Relaxed structures from a DFT study of CH adsorbed on N/Ti-terminated TiN(100)

They can include metastable forms and reference structures, such as a clean host or a free molecule. Learned potentials proposed many of the starting structures, and made any amorphous part.

A slab (CHN48Ti48), relaxed in rev-vdW-DF2 with the first 48 atoms held:
98
Lattice="10.7848 0 0 -4.148 9.9552 0 0 0 22.5" pbc="T T F"
N 0.01 0 6
Ti 2.084 0.415 6
N 4.158 0.83 6
Ti 6.232 1.244 6
N 8.306 1.659 6
Ti -0.405 2.074 6
N 1.669 2.489 6
Ti 3.743 2.904 6
N 5.817 3.318 6
Ti 7.891 3.733 6
N -0.82 4.148 6
Ti 1.254 4.563 6
N 3.328 4.978 6
Ti 5.402 5.392 6
N 7.476 5.807 6
Ti -1.234 6.222 6
N 0.84 6.637 6
Ti 2.914 7.052 6
N 4.988 7.466 6
Ti 7.062 7.881 6
N -1.649 8.296 6
Ti 0.425 8.711 6
N 2.499 9.126 6
Ti 4.573 9.54 6
Ti 0.01 0 8.115
N 2.084 0.415 8.115
Ti 4.158 0.83 8.115
N 6.232 1.244 8.115
Ti 8.306 1.659 8.115
N -0.405 2.074 8.115
Ti 1.669 2.489 8.115
N 3.743 2.904 8.115
Ti 5.817 3.318 8.115
N 7.891 3.733 8.115
Ti -0.82 4.148 8.115
N 1.254 4.563 8.115
Ti 3.328 4.978 8.115
N 5.402 5.392 8.115
Ti 7.476 5.807 8.115
N -1.234 6.222 8.115
Ti 0.84 6.637 8.115
N 2.914 7.052 8.115
Ti 4.988 7.466 8.115
N 7.062 7.881 8.115
Ti -1.649 8.296 8.115
N 0.425 8.711 8.115
Ti 2.499 9.126 8.115
N 4.573 9.54 8.115
Ti 2.077 0.43 10.228
N 4.152 0.831 10.241
Ti 6.224 1.238 10.221
N 8.303 1.657 10.244
Ti 3.738 2.901 10.203
N 5.818 3.319 10.24
Ti 7.909 3.732 10.228
Ti 1.247 4.552 10.211
N 3.332 4.981 10.237
Ti 5.412 5.396 10.212
N 7.481 5.802 10.241
Ti -1.235 6.217 10.203
N 0.842 6.642 10.237
Ti 2.921 7.061 10.207
N 4.989 7.462 10.237
Ti 7.059 7.871 10.221
N -1.648 8.297 10.24
Ti 0.425 8.721 10.212
N 2.495 9.125 10.238
Ti 4.573 9.54 10.231
N -4.138 9.952 10.243
Ti -0.391 2.094 10.262
N 1.67 2.489 10.274
N -0.819 4.148 10.273
Ti 4.16 0.827 12.237
Ti 8.199 1.63 12.228
Ti 5.806 3.331 12.23
Ti 3.337 4.995 12.221
Ti 7.474 5.807 12.237
Ti 0.853 6.651 12.221
Ti 4.979 7.453 12.233
Ti -1.633 8.29 12.23
Ti 2.49 9.112 12.233
Ti 6.662 9.845 12.227
N -0.442 2.016 12.314
Ti 1.714 2.522 12.34
Ti -0.804 4.201 12.34
N 1.29 4.616 12.315
N 2.074 0.407 12.386
N 6.21 1.244 12.397
N 3.735 2.911 12.393
N 7.889 3.72 12.386
N 5.406 5.389 12.384
N -1.223 6.215 12.393
N 2.917 7.057 12.379
N 7.071 7.86 12.398
N 0.421 8.712 12.384
N 4.573 9.539 12.398
C -0.094 2.539 13.573
H -0.449 1.992 14.467

A slab (CHN48Ti48), relaxed in rev-vdW-DF2 with the first 48 atoms held:
98
Lattice="10.7848 0 0 -4.148 9.9552 0 0 0 22.5" pbc="T T F"
N 0.01 0 6
Ti 2.084 0.415 6
N 4.158 0.83 6
Ti 6.232 1.244 6
N 8.306 1.659 6
Ti -0.405 2.074 6
N 1.669 2.489 6
Ti 3.743 2.904 6
N 5.817 3.318 6
Ti 7.891 3.733 6
N -0.82 4.148 6
Ti 1.254 4.563 6
N 3.328 4.978 6
Ti 5.402 5.392 6
N 7.476 5.807 6
Ti -1.234 6.222 6
N 0.84 6.637 6
Ti 2.914 7.052 6
N 4.988 7.466 6
Ti 7.062 7.881 6
N -1.649 8.296 6
Ti 0.425 8.711 6
N 2.499 9.126 6
Ti 4.573 9.54 6
Ti 0.01 0 8.115
N 2.084 0.415 8.115
Ti 4.158 0.83 8.115
N 6.232 1.244 8.115
Ti 8.306 1.659 8.115
N -0.405 2.074 8.115
Ti 1.669 2.489 8.115
N 3.743 2.904 8.115
Ti 5.817 3.318 8.115
N 7.891 3.733 8.115
Ti -0.82 4.148 8.115
N 1.254 4.563 8.115
Ti 3.328 4.978 8.115
N 5.402 5.392 8.115
Ti 7.476 5.807 8.115
N -1.234 6.222 8.115
Ti 0.84 6.637 8.115
N 2.914 7.052 8.115
Ti 4.988 7.466 8.115
N 7.062 7.881 8.115
Ti -1.649 8.296 8.115
N 0.425 8.711 8.115
Ti 2.499 9.126 8.115
N 4.573 9.54 8.115
Ti 2.072 0.423 10.211
N 4.158 0.826 10.236
Ti 6.236 1.247 10.216
N 8.305 1.662 10.243
Ti 3.741 2.902 10.204
N 5.812 3.32 10.239
Ti 7.892 3.732 10.23
N -0.823 4.148 10.243
Ti 1.255 4.549 10.229
N 3.329 4.977 10.244
Ti 5.399 5.394 10.22
N 7.473 5.811 10.24
Ti -1.235 6.218 10.216
N 0.841 6.634 10.237
Ti 2.914 7.052 10.213
N 4.988 7.466 10.244
Ti 7.062 7.885 10.204
N -1.646 8.297 10.236
Ti 0.431 8.707 10.209
N 2.501 9.125 10.237
Ti 4.586 9.545 10.229
N 0.012 -0.001 10.274
Ti -0.388 2.063 10.264
N 1.671 2.487 10.274
Ti 4.176 0.817 12.222
Ti 8.202 1.642 12.227
Ti 5.806 3.333 12.232
Ti -0.844 4.251 12.227
Ti 3.324 4.985 12.237
Ti 7.459 5.811 12.232
Ti 0.852 6.647 12.23
Ti 4.981 7.467 12.237
Ti -1.631 8.283 12.222
Ti 2.494 9.109 12.23
N 2.136 0.38 12.31
N -0.459 2.11 12.319
Ti 1.722 2.483 12.342
Ti -4.111 9.91 12.342
N 6.217 1.241 12.396
N 3.736 2.902 12.392
N 7.888 3.736 12.395
N 1.246 4.564 12.388
N 5.399 5.395 12.386
N -1.237 6.236 12.396
N 2.915 7.051 12.387
N 7.06 7.889 12.392
N 0.431 8.706 12.374
N 4.568 9.548 12.388
C 0.075 1.755 13.576
H -0.461 2.113 14.476
